Relaxed structures from a DFT study of the Frank partial of interstitial type in BN (F-43m)

They can include metastable forms and reference structures, such as a clean host or a free molecule. Learned potentials proposed many of the starting structures, and made any amorphous part.

A clean dipole's atoms and cell (156 B and 156 N atoms), relaxed in r2SCAN:
312
Lattice="13.3489 -13.5531 0.0269 13.5051 13.5531 -0.0378 0 0 5.1053" pbc="T T T"
N 16.913 -6.743 0.035
N 12.433 -6.546 0.02
B 9.443 -6.136 0.02
B 13.931 -6.051 0.03
N 9.434 -4.544 0.041
B 6.476 -4.364 0.009
N 6.449 -2.781 0.013
B 6.485 2.777 0.034
N 11.021 4.005 0.042
N 15.565 3.969 0.026
N 6.53 4.379 0.039
B 12.54 4.485 0.028
B 17.068 4.581 0.007
B 8.033 4.747 0.041
N 12.547 6.05 0.003
N 17.047 6.176 -0.015
N 8.05 6.333 0.029
B 14.049 6.561 -0.011
B 9.559 6.715 0.009
N 9.578 8.269 -0.016
B 18.424 -6.379 0.053
N 18.437 -4.794 0.067
N 13.944 -4.486 0.052
B 19.944 -4.434 0.075
B 10.937 -3.952 0.053
B 15.456 -4.027 0.065
N 19.975 -2.839 0.098
N 10.938 -2.367 0.079
N 15.482 -2.438 0.088
B 7.918 -1.952 0.091
B 16.991 -1.997 0.112
B 12.467 -1.831 0.081
N 12.49 -0.254 0.095
B 14.014 0.264 0.093
N 14.039 1.841 0.068
N 9.476 1.942 0.09
N 18.628 1.986 0.052
B 10.999 2.422 0.07
B 15.578 2.379 0.059
N 17.007 -0.344 0.165
N 7.992 -0.205 0.231
B 9.479 0.307 0.152
B 18.499 0.038 0.252
B 3.896 -0.744 1.149
B 22.468 -0.694 1.123
N 3.931 0.726 1.089
N 22.533 0.788 1.122
B 21.095 1.097 1.106
N 13.142 -12.77 1.213
N 16.045 -10.75 1.236
N 11.713 -10.681 1.236
B 13.157 -10.163 1.244
N 4.19 -3.183 1.249
N 22.235 -3.176 1.246
B 23.747 -2.791 1.225
N 23.847 -1.262 1.172
N 5.3 -1.037 1.241
B 2.57 1.282 1.154
B 25.25 1.31 1.173
N 20.87 2.553 1.209
B 4.223 3.149 1.215
B 22.302 3.25 1.203
N 19.262 6.447 1.248
N 11.813 8.139 1.246
N 16.273 8.203 1.237
B 13.299 8.627 1.233
B 17.745 8.853 1.231
N 13.294 10.176 1.205
B 14.744 10.705 1.195
N 14.707 12.261 1.161
B 13.296 12.782 1.16
N 17.62 -8.875 1.285
N 8.741 -8.782 1.265
N 13.168 -8.616 1.268
B 10.212 -8.163 1.272
B 14.652 -8.141 1.277
N 19.159 -6.98 1.331
N 10.195 -6.605 1.291
N 14.669 -6.591 1.301
B 7.22 -6.373 1.287
B 16.176 -6.169 1.315
B 11.687 -6.036 1.302
N 20.677 -5.041 1.333
N 7.217 -4.789 1.295
N 16.194 -4.598 1.336
N 11.686 -4.467 1.324
B 8.682 -4.074 1.323
B 13.199 -3.946 1.333
B 5.646 -2.447 1.279
N 16.329 1.844 1.347
B 13.284 2.38 1.337
B 17.873 2.451 1.322
N 13.293 3.951 1.311
N 8.759 4.136 1.325
N 17.819 4.108 1.286
B 14.811 4.482 1.297
B 10.275 4.566 1.312
B 19.269 4.869 1.252
B 5.795 4.995 1.298
N 10.294 6.14 1.289
N 14.801 6.055 1.271
B 11.803 6.586 1.273
B 16.294 6.645 1.257
B 7.315 6.934 1.306
B 8.848 8.847 1.258
B 17.702 -4.198 1.35
N 17.726 -2.594 1.378
N 8.667 -2.43 1.359
N 13.215 -2.372 1.354
B 19.237 -2.219 1.436
B 14.738 -1.873 1.365
B 10.194 -1.834 1.365
N 14.763 -0.285 1.381
N 10.228 -0.233 1.404
B 16.277 0.236 1.403
B 11.74 0.289 1.376
N 11.754 1.871 1.35
N 7.192 2.091 1.369
B 8.726 2.52 1.352
N 19.188 -0.592 1.614
B 7.267 0.367 1.572
N 5.816 -0.106 2
B 20.542 -0.078 2.104
B 4.682 1.047 2.341
N 21.679 -1.084 2.386
N 1.866 0.773 2.44
N 24.577 0.79 2.442
B 23.176 1.305 2.419
N 12.603 12.262 2.439
B 13.828 -12.249 2.487
N 13.868 -10.688 2.514
B 10.989 -10.175 2.518
B 15.337 -10.211 2.519
N 15.379 -8.681 2.547
N 10.963 -8.636 2.542
B 3.413 -2.761 2.51
B 21.514 -2.58 2.517
N 3.281 -1.259 2.466
B 1.87 -0.764 2.473
B 24.551 -0.753 2.451
N 4.947 2.54 2.484
N 23.063 2.821 2.468
B 20.069 2.876 2.513
N 20.016 4.451 2.519
B 21.487 5.187 2.511
N 17.047 6.176 2.538
B 14.049 6.561 2.542
B 18.519 6.879 2.525
N 14.041 8.117 2.517
N 9.578 8.269 2.537
N 18.508 8.44 2.515
B 11.081 8.68 2.516
B 15.516 8.671 2.507
N 11.107 10.216 2.483
N 15.479 10.205 2.482
B 12.576 10.702 2.473
B 16.888 -8.295 2.563
B 12.434 -8.101 2.55
N 7.967 -6.806 2.56
N 16.912 -6.742 2.587
N 12.433 -6.546 2.573
B 18.424 -6.378 2.606
B 9.443 -6.136 2.572
B 13.931 -6.051 2.583
N 18.437 -4.794 2.62
N 9.434 -4.544 2.594
N 13.944 -4.486 2.605
B 6.472 -4.363 2.569
B 19.945 -4.434 2.628
B 10.937 -3.953 2.606
B 15.456 -4.027 2.617
N 6.445 -2.771 2.573
N 10.939 -2.367 2.632
N 15.482 -2.438 2.64
B 7.92 -1.963 2.647
B 12.467 -1.831 2.634
N 12.491 -0.254 2.648
B 14.014 0.264 2.647
N 14.039 1.841 2.621
N 9.478 1.946 2.64
N 18.628 1.986 2.604
B 10.999 2.424 2.621
B 15.578 2.379 2.612
B 6.487 2.763 2.588
N 11.022 4.006 2.594
N 15.565 3.969 2.579
N 6.528 4.373 2.589
B 12.54 4.486 2.58
B 17.068 4.581 2.56
B 8.032 4.744 2.593
N 12.548 6.05 2.555
N 8.049 6.332 2.581
B 9.559 6.715 2.561
N 19.975 -2.839 2.651
B 16.991 -1.997 2.665
N 17.007 -0.344 2.718
B 9.479 0.318 2.702
N 7.995 -0.18 2.786
B 18.499 0.038 2.804
N 3.897 0.739 3.648
N 23.847 -1.263 3.725
B 3.931 -0.715 3.709
B 22.468 -0.694 3.676
N 22.533 0.788 3.675
B 21.095 1.097 3.659
B 2.55 1.286 3.709
B 25.251 1.31 3.726
B 14.74 10.705 3.748
N 14.697 12.261 3.714
B 13.292 12.783 3.713
N 13.144 -12.769 3.766
N 11.713 -10.681 3.789
N 16.039 -10.747 3.789
B 13.158 -10.164 3.797
N 17.619 -8.874 3.833
N 8.741 -8.782 3.818
N 13.169 -8.617 3.821
B 10.212 -8.163 3.824
B 14.652 -8.142 3.83
N 10.195 -6.605 3.844
B 7.221 -6.375 3.839
N 7.218 -4.796 3.845
N 4.207 -3.154 3.802
N 22.235 -3.176 3.799
B 23.748 -2.791 3.778
B 5.684 -2.387 3.842
N 5.436 -0.866 3.771
N 20.87 2.553 3.762
B 4.219 3.151 3.768
B 22.302 3.25 3.756
N 17.819 4.107 3.838
B 14.811 4.483 3.849
B 19.269 4.868 3.805
B 5.794 4.993 3.849
N 10.298 6.144 3.842
N 14.802 6.056 3.824
N 19.262 6.445 3.8
B 11.804 6.588 3.826
B 16.296 6.648 3.81
N 11.814 8.14 3.799
N 16.277 8.21 3.789
B 13.298 8.627 3.786
B 8.848 8.847 3.811
B 17.756 8.866 3.784
N 13.293 10.175 3.758
N 19.159 -6.981 3.883
N 14.669 -6.592 3.854
B 16.176 -6.169 3.868
B 11.687 -6.036 3.854
N 20.677 -5.042 3.886
N 16.194 -4.598 3.889
N 11.686 -4.467 3.876
B 17.702 -4.198 3.903
B 8.683 -4.076 3.875
B 13.199 -3.946 3.886
N 17.726 -2.594 3.931
N 8.667 -2.433 3.91
N 13.215 -2.372 3.906
B 14.738 -1.873 3.918
B 10.194 -1.835 3.916
N 14.763 -0.285 3.934
B 11.739 0.289 3.928
N 16.33 1.844 3.899
N 11.752 1.871 3.903
N 7.238 2.148 3.923
B 13.284 2.38 3.89
B 8.741 2.549 3.905
B 17.873 2.451 3.875
N 13.292 3.952 3.863
N 8.772 4.151 3.878
B 10.279 4.573 3.865
B 7.315 6.933 3.859
B 19.237 -2.219 3.988
N 10.224 -0.234 3.955
B 16.277 0.236 3.956
B 7.288 0.485 4.123
N 19.187 -0.592 4.166
N 5.893 0.212 4.442
B 20.542 -0.078 4.656
N 21.679 -1.084 4.939
B 4.728 1.087 4.861
B 13.829 -12.249 5.043
N 3.285 -1.262 4.996
B 1.871 -0.765 5.014
B 24.551 -0.753 5.005
N 1.868 0.772 4.997
N 24.577 0.789 4.994
B 23.176 1.305 4.972
N 4.941 2.57 5.032
N 23.063 2.821 5.021
N 11.107 10.216 5.036
N 15.479 10.205 5.033
B 12.576 10.702 5.026
N 12.603 12.262 4.993
N 13.868 -10.688 5.068
B 10.989 -10.175 5.07
B 15.337 -10.211 5.073
N 15.379 -8.681 5.101
N 10.963 -8.636 5.095
B 16.888 -8.297 5.116
B 12.434 -8.101 5.103
N 7.967 -6.805 5.114
B 3.413 -2.763 5.057
B 21.514 -2.58 5.069
B 20.069 2.877 5.066
N 20.015 4.451 5.071
B 21.487 5.187 5.064
B 18.519 6.879 5.076
N 14.04 8.116 5.069
N 18.508 8.44 5.066
B 11.081 8.681 5.069
B 15.516 8.67 5.059

A clean dipole's atoms and cell (156 B and 156 N atoms), relaxed in r2SCAN:
312
Lattice="13.3544 -13.5567 0.0379 13.5242 13.5567 -0.0915 0 0 5.1053" pbc="T T T"
N 17.443 6.175 -0.054
B 14.442 6.559 -0.052
B 18.916 6.878 -0.066
N 9.965 8.268 -0.06
N 8.349 -6.814 0.018
N 17.301 -6.751 0.009
N 12.817 -6.553 0.009
B 18.813 -6.386 0.024
B 9.826 -6.144 0.019
B 14.317 -6.059 0.013
N 5.382 -5.117 0.02
N 18.826 -4.801 0.037
N 9.819 -4.55 0.036
N 14.331 -4.493 0.029
B 6.861 -4.375 0.037
B 20.334 -4.44 0.042
B 11.323 -3.958 0.037
B 15.844 -4.034 0.038
N 14.432 1.838 0.027
N 9.872 1.946 0.037
N 19.022 1.986 0.011
B 11.393 2.423 0.023
B 15.972 2.376 0.019
B 6.884 2.77 -0.016
N 11.415 4.005 -0.002
N 15.96 3.967 -0.014
N 6.918 4.375 -0.009
B 12.933 4.484 -0.014
B 17.463 4.579 -0.033
B 8.423 4.747 -0.006
N 12.939 6.048 -0.039
N 8.437 6.332 -0.015
B 9.948 6.715 -0.035
N 6.838 -2.791 0.057
N 20.364 -2.845 0.064
N 11.326 -2.371 0.053
N 15.871 -2.444 0.056
B 8.307 -1.967 0.075
B 17.38 -2.003 0.079
B 12.856 -1.835 0.05
N 12.881 -0.257 0.055
N 17.398 -0.35 0.128
N 8.384 -0.191 0.145
B 9.873 0.311 0.089
B 14.405 0.26 0.055
B 18.89 0.03 0.215
N 24.235 -1.267 1.135
B 22.857 -0.699 1.084
N 4.286 0.72 1.058
N 22.924 0.784 1.081
B 21.486 1.094 1.065
B 2.931 1.272 1.136
B 13.672 12.78 1.116
N 13.515 -12.778 1.22
B 12.119 -12.251 1.219
N 12.092 -10.688 1.24
B 13.538 -10.172 1.242
N 22.625 -3.182 1.211
N 1.55 -1.3 1.218
B 4.263 -0.742 1.214
N 21.265 2.55 1.166
N 3.074 2.796 1.187
B 4.604 3.145 1.181
B 22.698 3.247 1.158
N 18.214 4.106 1.245
B 19.666 4.867 1.211
N 10.686 6.142 1.246
N 15.195 6.054 1.231
N 19.66 6.444 1.209
B 12.194 6.586 1.231
B 16.69 6.646 1.219
N 12.202 8.138 1.204
N 16.669 8.205 1.201
B 13.687 8.625 1.193
B 9.234 8.845 1.214
B 18.147 8.861 1.2
N 13.679 10.172 1.165
B 15.126 10.701 1.159
B 10.783 10.761 1.153
N 18.009 -8.883 1.257
N 9.121 -8.79 1.272
N 13.552 -8.624 1.261
B 10.594 -8.17 1.273
B 15.038 -8.151 1.264
N 19.55 -6.987 1.3
N 10.578 -6.611 1.289
N 15.056 -6.6 1.283
B 7.602 -6.383 1.299
B 16.563 -6.177 1.291
B 12.072 -6.043 1.292
N 21.067 -5.048 1.301
N 7.603 -4.804 1.311
N 16.583 -4.605 1.309
N 12.072 -4.472 1.308
B 18.091 -4.205 1.32
B 9.067 -4.083 1.318
B 13.586 -3.952 1.311
N 4.574 -3.17 1.279
N 18.116 -2.601 1.345
B 6.047 -2.432 1.334
N 9.054 -2.435 1.341
N 13.604 -2.377 1.324
B 15.127 -1.878 1.333
B 10.582 -1.838 1.336
N 15.154 -0.289 1.344
B 12.132 0.287 1.332
N 16.723 1.84 1.307
N 12.146 1.869 1.306
N 7.62 2.13 1.307
B 13.678 2.377 1.295
B 18.267 2.449 1.281
B 9.13 2.542 1.3
N 13.686 3.95 1.269
N 9.159 4.147 1.278
B 15.205 4.481 1.256
B 10.67 4.571 1.267
B 6.181 4.991 1.254
B 7.701 6.932 1.263
B 19.627 -2.225 1.401
N 5.703 -1 1.422
N 10.617 -0.236 1.353
B 16.669 0.232 1.366
B 7.691 0.444 1.444
N 19.578 -0.599 1.576
N 6.276 0.149 1.704
B 20.932 -0.081 2.064
N 22.068 -1.089 2.348
B 5.101 1.075 2.269
B 24.939 -0.758 2.414
N 2.233 0.765 2.433
N 24.968 0.785 2.398
B 23.568 1.301 2.377
N 5.332 2.553 2.443
N 23.459 2.817 2.423
N 11.492 10.214 2.439
N 15.866 10.2 2.448
B 12.96 10.699 2.431
N 12.982 12.26 2.395
B 14.203 -12.258 2.493
N 14.249 -10.696 2.513
B 11.368 -10.183 2.522
B 15.722 -10.222 2.51
N 15.765 -8.691 2.533
N 11.344 -8.643 2.542
B 17.276 -8.304 2.54
B 12.817 -8.109 2.544
B 3.78 -2.766 2.537
B 21.903 -2.585 2.481
N 3.621 -1.27 2.501
B 2.22 -0.775 2.488
B 6.884 2.77 2.536
B 20.464 2.875 2.471
N 15.96 3.967 2.539
N 6.918 4.375 2.544
N 20.412 4.449 2.477
B 12.933 4.484 2.538
B 17.463 4.579 2.52
B 8.423 4.747 2.547
N 12.939 6.048 2.513
N 17.443 6.175 2.499
N 8.437 6.332 2.537
B 14.442 6.559 2.501
B 9.948 6.715 2.517
B 18.916 6.878 2.487
N 14.431 8.114 2.477
N 9.965 8.268 2.493
B 11.468 8.679 2.473
B 15.907 8.668 2.47
B 8.362 -8.374 2.558
N 8.349 -6.814 2.57
N 17.301 -6.751 2.562
N 12.817 -6.553 2.562
B 18.813 -6.386 2.576
B 9.826 -6.144 2.572
B 14.317 -6.059 2.565
N 5.382 -5.117 2.573
N 18.826 -4.801 2.589
N 9.819 -4.55 2.588
N 14.331 -4.493 2.582
B 6.861 -4.375 2.589
B 20.334 -4.44 2.595
B 11.323 -3.958 2.59
B 15.844 -4.034 2.59
N 6.839 -2.792 2.61
N 20.364 -2.845 2.617
N 11.326 -2.371 2.605
N 15.871 -2.444 2.609
B 8.307 -1.967 2.627
B 17.381 -2.003 2.631
B 12.856 -1.835 2.603
N 12.881 -0.257 2.608
B 9.873 0.311 2.641
B 14.405 0.26 2.607
N 14.432 1.838 2.58
N 9.872 1.946 2.59
N 19.022 1.986 2.564
B 11.393 2.423 2.576
B 15.972 2.376 2.572
N 11.415 4.005 2.55
N 17.398 -0.35 2.681
N 8.384 -0.191 2.698
B 18.89 0.03 2.767
B 22.857 -0.699 3.637
N 4.286 0.72 3.611
N 22.924 0.784 3.633
B 21.486 1.094 3.618
N 24.235 -1.267 3.688
B 2.931 1.272 3.689
N 21.265 2.55 3.719
N 3.074 2.796 3.74
B 4.604 3.145 3.734
B 22.698 3.247 3.711
B 13.687 8.625 3.746
N 13.679 10.172 3.717
B 15.126 10.701 3.712
B 10.783 10.761 3.706
B 13.672 12.78 3.669
N 13.515 -12.778 3.773
B 12.119 -12.251 3.772
N 12.092 -10.688 3.792
B 13.538 -10.172 3.795
N 18.009 -8.883 3.81
N 9.121 -8.79 3.825
N 13.552 -8.624 3.814
B 10.594 -8.17 3.826
B 15.038 -8.151 3.816
N 10.578 -6.611 3.842
N 15.056 -6.6 3.836
B 16.563 -6.177 3.844
B 12.072 -6.043 3.844
N 4.574 -3.17 3.831
N 22.625 -3.182 3.764
N 1.55 -1.3 3.77
B 4.263 -0.743 3.767
B 13.678 2.377 3.848
B 18.267 2.449 3.834
N 13.686 3.95 3.821
N 9.159 4.147 3.831
N 18.214 4.106 3.798
B 15.205 4.481 3.809
B 10.67 4.571 3.82
B 19.666 4.867 3.764
B 6.181 4.991 3.807
N 10.686 6.142 3.798
N 15.195 6.054 3.784
N 19.66 6.444 3.761
B 12.194 6.586 3.783
B 16.69 6.646 3.772
B 7.701 6.932 3.816
N 12.202 8.138 3.757
N 16.669 8.205 3.753
B 9.234 8.845 3.766
B 18.147 8.861 3.752
N 19.55 -6.987 3.852
B 7.602 -6.383 3.852
N 21.067 -5.048 3.853
N 7.603 -4.804 3.863
N 16.583 -4.605 3.862
N 12.072 -4.472 3.86
B 18.091 -4.205 3.872
B 9.067 -4.083 3.871
B 13.586 -3.952 3.863
N 18.116 -2.601 3.898
B 6.047 -2.432 3.887
N 9.054 -2.435 3.894
N 13.604 -2.377 3.877
B 15.127 -1.878 3.886
B 10.582 -1.838 3.889
N 15.154 -0.289 3.897
N 10.617 -0.236 3.905
B 16.669 0.232 3.918
B 12.132 0.287 3.884
N 16.723 1.84 3.86
N 12.146 1.869 3.859
N 7.62 2.13 3.86
B 9.13 2.542 3.852
B 19.627 -2.225 3.953
N 5.703 -1.001 3.973
B 7.691 0.443 3.996
N 19.578 -0.598 4.129
N 6.276 0.148 4.256
B 20.933 -0.081 4.618
B 5.101 1.074 4.822
N 22.068 -1.088 4.901
B 23.568 1.3 4.929
N 12.982 12.26 4.948
B 14.203 -12.258 5.045
B 21.903 -2.584 5.034
B 2.221 -0.775 5.041
B 24.938 -0.758 4.967
N 2.233 0.765 4.985
N 24.968 0.785 4.951
N 5.332 2.553 4.996
N 23.459 2.817 4.976
B 20.464 2.875 5.024
N 20.412 4.449 5.029
N 14.431 8.114 5.03
B 11.468 8.679 5.026
B 15.907 8.668 5.023
N 11.492 10.214 4.992
N 15.866 10.2 5
B 12.96 10.699 4.983
N 14.249 -10.696 5.066
B 11.368 -10.183 5.074
B 15.722 -10.222 5.063
N 15.765 -8.691 5.085
N 11.344 -8.643 5.095
B 8.362 -8.374 5.111
B 17.276 -8.304 5.093
B 12.817 -8.109 5.097
B 3.78 -2.766 5.089
N 3.621 -1.27 5.054

A clean dipole's atoms and cell (156 B and 156 N atoms), relaxed in r2SCAN with forces of up to 0.13 eV/Å left:
312
Lattice="13.3307 -13.563 -0.0622 13.53 13.563 -0.1357 0 0 5.1053" pbc="T T T"
N 15.562 -8.69 -0.091
B 17.07 -8.302 -0.092
N 17.095 -6.747 -0.086
N 12.613 -6.552 -0.075
B 18.606 -6.379 -0.09
B 14.112 -6.057 -0.076
N 18.621 -4.794 -0.08
N 9.612 -4.547 -0.058
N 14.126 -4.49 -0.067
B 20.129 -4.432 -0.082
B 11.116 -3.954 -0.061
B 15.639 -4.03 -0.064
N 20.163 -2.838 -0.058
N 11.118 -2.366 -0.057
B 8.111 -1.958 -0.051
B 12.651 -1.831 -0.056
N 12.678 -0.254 -0.054
N 8.318 -0.172 -0.055
B 9.732 0.319 -0.057
N 14.233 1.84 -0.067
N 9.69 1.965 -0.059
N 18.823 1.973 -0.089
B 11.201 2.435 -0.067
B 15.773 2.375 -0.075
N 11.225 4.016 -0.077
N 15.763 3.965 -0.102
B 12.74 4.49 -0.09
B 17.267 4.572 -0.125
B 8.236 4.765 -0.056
N 12.748 6.054 -0.106
N 17.246 6.166 -0.141
N 8.253 6.347 -0.058
B 14.249 6.559 -0.122
B 9.762 6.726 -0.085
N 15.668 -2.441 -0.049
B 17.179 -1.997 -0.03
N 17.199 -0.346 0.021
B 14.204 0.262 -0.049
N 5.133 2.601 -0.04
B 6.683 2.827 -0.047
N 6.729 4.406 -0.046
B 18.693 0.044 0.103
N 24.042 -1.265 1.013
B 22.664 -0.697 0.965
B 7.453 0.498 1.046
N 22.733 0.785 0.967
B 21.295 1.094 0.954
B 25.455 1.308 1.021
B 22.506 3.248 1.047
N 22.424 -3.178 1.081
B 23.937 -2.793 1.059
N 21.073 2.549 1.059
N 18.018 4.098 1.15
B 19.471 4.86 1.108
N 19.464 6.434 1.106
B 16.493 6.636 1.137
N 16.47 8.194 1.126
B 13.5 8.629 1.138
B 17.943 8.837 1.114
N 13.497 10.178 1.12
B 14.945 10.703 1.114
B 13.508 12.788 1.096
N 13.324 -12.782 1.167
N 11.893 -10.692 1.173
B 13.339 -10.174 1.179
N 17.802 -8.878 1.185
N 8.921 -8.796 1.203
N 13.35 -8.625 1.189
B 10.392 -8.172 1.199
B 14.834 -8.149 1.189
N 19.341 -6.978 1.179
N 10.374 -6.612 1.208
N 14.851 -6.598 1.196
B 7.4 -6.392 1.224
B 16.358 -6.173 1.196
B 11.867 -6.042 1.205
N 20.862 -5.041 1.17
N 7.396 -4.814 1.225
N 16.378 -4.6 1.206
N 11.866 -4.47 1.212
B 17.886 -4.197 1.208
B 8.858 -4.08 1.222
B 13.381 -3.95 1.212
N 4.36 -3.209 1.247
N 17.913 -2.594 1.233
N 8.84 -2.428 1.226
N 13.4 -2.375 1.22
B 14.925 -1.875 1.228
B 10.377 -1.831 1.223
N 1.383 -1.3 1.237
B 4.104 -0.748 1.216
N 14.954 -0.287 1.239
N 10.425 -0.227 1.233
B 11.935 0.291 1.228
N 4.133 0.724 1.214
B 2.77 1.279 1.23
N 16.524 1.839 1.21
N 11.95 1.876 1.213
N 7.416 2.159 1.214
B 13.48 2.38 1.205
B 18.069 2.443 1.183
B 8.939 2.554 1.218
N 2.896 2.802 1.241
B 4.422 3.153 1.241
N 13.491 3.952 1.188
N 8.968 4.16 1.215
B 15.009 4.479 1.173
B 10.48 4.58 1.201
B 5.993 5.008 1.239
N 15 6.051 1.155
N 10.498 6.151 1.189
B 12.005 6.593 1.17
B 7.516 6.946 1.229
N 12.016 8.145 1.152
B 9.052 8.856 1.177
B 5.82 -2.479 1.272
B 19.424 -2.216 1.284
B 16.469 0.233 1.261
N 5.525 -1.045 1.378
N 19.379 -0.59 1.463
B 20.737 -0.08 1.948
N 21.874 -1.086 2.228
B 24.748 -0.756 2.294
N 24.779 0.787 2.288
B 23.378 1.302 2.264
N 23.267 2.818 2.311
B 14.015 -12.261 2.446
B 21.703 -2.58 2.356
B 20.272 2.872 2.365
N 20.217 4.444 2.371
B 17.267 4.572 2.428
B 21.691 5.183 2.354
N 12.747 6.052 2.447
N 17.246 6.165 2.411
B 14.248 6.559 2.431
B 18.719 6.865 2.389
N 14.239 8.115 2.415
B 11.284 8.687 2.427
B 15.713 8.663 2.402
N 11.314 10.223 2.402
N 15.675 10.2 2.392
B 12.783 10.706 2.393
N 12.817 12.267 2.372
N 14.05 -10.699 2.453
B 11.169 -10.186 2.453
B 15.519 -10.222 2.456
N 15.561 -8.689 2.462
N 11.143 -8.645 2.469
B 17.07 -8.298 2.46
B 12.615 -8.109 2.469
N 8.146 -6.82 2.497
N 17.094 -6.744 2.466
N 12.613 -6.552 2.478
B 18.605 -6.376 2.462
B 9.621 -6.144 2.49
B 14.112 -6.056 2.477
N 5.176 -5.145 2.521
N 18.621 -4.793 2.473
N 9.611 -4.549 2.495
N 14.126 -4.49 2.485
B 6.658 -4.399 2.51
B 20.129 -4.431 2.47
B 11.117 -3.955 2.491
B 15.639 -4.03 2.488
B 3.578 -2.781 2.521
N 6.627 -2.847 2.511
N 20.163 -2.838 2.495
N 11.12 -2.369 2.495
N 15.668 -2.441 2.504
B 17.179 -1.997 2.523
B 8.079 -1.943 2.502
B 12.654 -1.832 2.496
N 3.449 -1.27 2.517
B 2.054 -0.773 2.515
N 5.778 -0.292 2.518
N 12.689 -0.254 2.499
N 8.068 -0.175 2.497
B 9.631 0.324 2.495
B 14.208 0.262 2.504
N 2.076 0.768 2.512
B 4.851 1.005 2.514
N 14.235 1.84 2.485
N 9.664 1.953 2.493
N 18.823 1.974 2.464
B 11.196 2.427 2.486
B 15.773 2.375 2.477
N 5.153 2.521 2.513
B 6.689 2.766 2.506
N 11.22 4.011 2.476
N 15.763 3.965 2.451
N 6.726 4.383 2.506
B 12.739 4.487 2.463
B 8.232 4.757 2.497
N 8.25 6.343 2.494
B 9.761 6.724 2.468
N 9.781 8.278 2.45
N 17.198 -0.346 2.574
B 18.692 0.044 2.656
B 22.664 -0.697 3.517
N 22.733 0.785 3.52
B 21.295 1.094 3.507
N 22.424 -3.178 3.633
B 23.937 -2.793 3.611
N 24.042 -1.265 3.565
B 25.455 1.308 3.573
N 21.073 2.549 3.611
B 22.506 3.248 3.599
N 13.324 -12.782 3.718
N 11.894 -10.692 3.726
B 13.339 -10.174 3.732
N 17.801 -8.878 3.726
N 13.35 -8.625 3.742
B 14.834 -8.149 3.742
N 19.341 -6.978 3.729
N 14.851 -6.598 3.749
B 16.358 -6.173 3.748
N 20.862 -5.041 3.722
N 5.521 -1.044 3.654
B 18.069 2.443 3.736
N 13.491 3.952 3.74
N 18.018 4.098 3.703
B 15.009 4.479 3.725
B 19.471 4.86 3.661
N 15 6.051 3.707
N 10.498 6.151 3.741
N 19.464 6.434 3.66
B 12.005 6.593 3.723
B 16.493 6.636 3.689
N 12.016 8.145 3.704
N 16.47 8.194 3.677
B 13.5 8.629 3.69
B 17.943 8.837 3.662
B 9.052 8.856 3.73
N 13.497 10.178 3.674
B 14.945 10.703 3.667
B 13.508 12.788 3.651
N 8.921 -8.796 3.755
B 10.392 -8.172 3.752
N 10.374 -6.612 3.761
B 7.4 -6.392 3.782
B 11.867 -6.042 3.758
N 7.396 -4.814 3.787
N 16.378 -4.6 3.759
N 11.866 -4.47 3.765
B 17.886 -4.198 3.761
B 8.858 -4.081 3.774
B 13.381 -3.95 3.765
N 4.36 -3.208 3.792
N 17.913 -2.595 3.786
B 5.82 -2.48 3.756
N 8.841 -2.428 3.774
N 13.4 -2.375 3.773
B 19.424 -2.216 3.837
B 14.924 -1.875 3.781
B 10.377 -1.831 3.77
N 1.383 -1.3 3.795
B 4.101 -0.748 3.817
N 14.954 -0.287 3.793
N 10.425 -0.227 3.759
B 16.469 0.233 3.815
B 11.934 0.291 3.762
N 4.13 0.724 3.812
B 2.768 1.279 3.797
N 16.524 1.839 3.763
N 11.95 1.876 3.762
N 7.417 2.159 3.788
B 13.48 2.38 3.756
B 8.94 2.555 3.772
N 2.896 2.803 3.792
B 4.422 3.154 3.789
N 8.968 4.16 3.768
B 10.48 4.58 3.753
B 5.993 5.009 3.785
B 7.516 6.946 3.781
B 7.452 0.503 3.95
N 19.379 -0.59 4.016
B 20.737 -0.08 4.5
N 21.874 -1.086 4.78
B 24.747 -0.756 4.846
N 24.78 0.787 4.84
B 23.378 1.302 4.817
B 21.703 -2.581 4.908
N 23.267 2.818 4.864
B 20.272 2.872 4.918
N 20.217 4.443 4.924
B 21.691 5.182 4.906
B 18.72 6.867 4.942
N 15.68 10.2 4.944
B 12.782 10.706 4.946
N 12.815 12.268 4.925
B 14.01 -12.263 4.999
N 14.051 -10.7 5.006
B 11.169 -10.186 5.006
B 15.52 -10.221 5.008
N 11.143 -8.645 5.022
B 12.615 -8.109 5.022
N 8.147 -6.823 5.05
B 9.622 -6.144 5.042
N 14.24 8.116 4.968
N 9.782 8.279 5.003
B 11.285 8.687 4.98
B 15.714 8.663 4.955
N 11.313 10.223 4.955
N 5.175 -5.137 5.073
B 6.645 -4.379 5.062
B 3.593 -2.793 5.074
N 6.601 -2.776 5.063
N 3.48 -1.284 5.07
B 2.061 -0.776 5.068
N 6.268 0.376 5.053
N 2.069 0.765 5.065
B 4.943 1.099 5.064

The stacking fault alone (7 B and 7 N atoms), relaxed in r2SCAN:
14
Lattice="2.2107 0 1.2763 0 14.627 0 0 0 2.5527" pbc="T T T"
B 1.289 5.489 1.276
N 1.289 7.053 1.276
B 1.289 11.746 1.276
N 1.289 13.322 1.276
N 2.026 0.781 2.553
B 0.552 1.306 2.553
N 0.552 2.882 2.553
B 2.026 3.405 2.553
N 2.026 4.968 2.553
B 0.552 7.574 2.553
N 0.552 9.137 2.553
B 2.026 9.658 2.553
N 2.026 11.221 2.553
B 2.026 13.846 2.553
